Relaxed structures: Fm-3m Pt(100) on Fm-3m InTe(100)

5 cells of Pt(100) on 2 of InTe(100), with [031] along [001]; the film is strained by −0.4% and −0.4% in the plane and +0.8% along its normal. The learned potential PET-MAD placed the film on the substrate, for up to three pairs of terminations. DFT then relaxed up to 6 Å on each side of the interface, with the rest of the substrate held and the rest of the film rigid, and the same atoms of each slab alone.

The interface (In8Pt30Te8), relaxed in r2SCAN+rVV10:
46
Lattice="4.3823 4.3823 0 -4.3823 4.3823 0 0 0 34.56" pbc="T T F"
Te -0.003 4.377 6.519
Te -0.003 8.76 6.519
In -2.194 6.565 6.804
In 2.188 6.565 6.804
In 0.001 4.377 9.632
In 0.001 8.759 9.632
Te -2.191 6.57 9.816
Te 2.191 6.57 9.816
Te 0.003 0.005 12.823
In -2.188 2.195 12.807
In 2.194 2.196 12.807
Te 0.004 4.389 13.267
In 0.003 8.747 15.733
Te -2.176 2.204 15.954
Te 2.19 2.195 15.954
In 0.01 4.398 16.267
Pt 0.831 2.61 18.206
Pt -1.782 3.578 18.205
Pt 1.798 5.223 18.205
Pt -0.815 6.191 18.204
Pt 0.008 0.019 18.317
Pt -0.865 1.786 20.245
Pt 2.622 3.528 20.244
Pt 0.008 4.401 20.216
Pt -2.606 5.273 20.244
Pt 0.88 7.015 20.244
Pt 0.007 0.018 22.211
Pt 0.888 2.652 22.202
Pt -1.742 3.52 22.202
Pt 1.756 5.282 22.203
Pt -0.873 6.15 22.203
Pt -0.869 1.772 24.16
Pt 2.637 3.525 24.16
Pt 0.007 4.401 24.16
Pt -2.622 5.277 24.16
Pt 0.884 7.03 24.16
Pt 0.008 0.019 26.134
Pt 0.885 2.648 26.134
Pt -1.745 3.525 26.134
Pt 1.761 5.278 26.134
Pt -0.868 6.154 26.134
Pt -0.868 1.773 28.058
Pt 2.638 3.526 28.058
Pt 0.009 4.403 28.058
Pt -2.621 5.279 28.058
Pt 0.885 7.032 28.058

The strained slab of Fm-3m Pt(100) alone (Pt30), relaxed in r2SCAN+rVV10:
30
Lattice="4.3823 4.3823 0 -4.3823 4.3823 0 0 0 23.04" pbc="T T F"
Pt 0.011 0.028 6.657
Pt 0.887 2.657 6.657
Pt -1.743 3.533 6.657
Pt 1.764 5.287 6.657
Pt -0.866 6.163 6.657
Pt -0.866 1.78 8.576
Pt 2.64 3.533 8.576
Pt 0.01 4.409 8.575
Pt -2.619 5.286 8.576
Pt 0.887 7.039 8.576
Pt 0.01 0.026 10.535
Pt 0.886 2.655 10.535
Pt -1.743 3.532 10.535
Pt 1.763 5.284 10.535
Pt -0.867 6.161 10.535
Pt -0.867 1.778 12.504
Pt 2.639 3.531 12.504
Pt 0.01 4.407 12.504
Pt -2.62 5.284 12.504
Pt 0.886 7.037 12.504
Pt 0.01 0.025 14.477
Pt 0.887 2.654 14.477
Pt -1.743 3.531 14.477
Pt 1.763 5.284 14.477
Pt -0.866 6.16 14.477
Pt -0.865 1.78 16.401
Pt 2.64 3.532 16.401
Pt 0.011 4.409 16.401
Pt -2.618 5.285 16.401
Pt 0.888 7.038 16.401
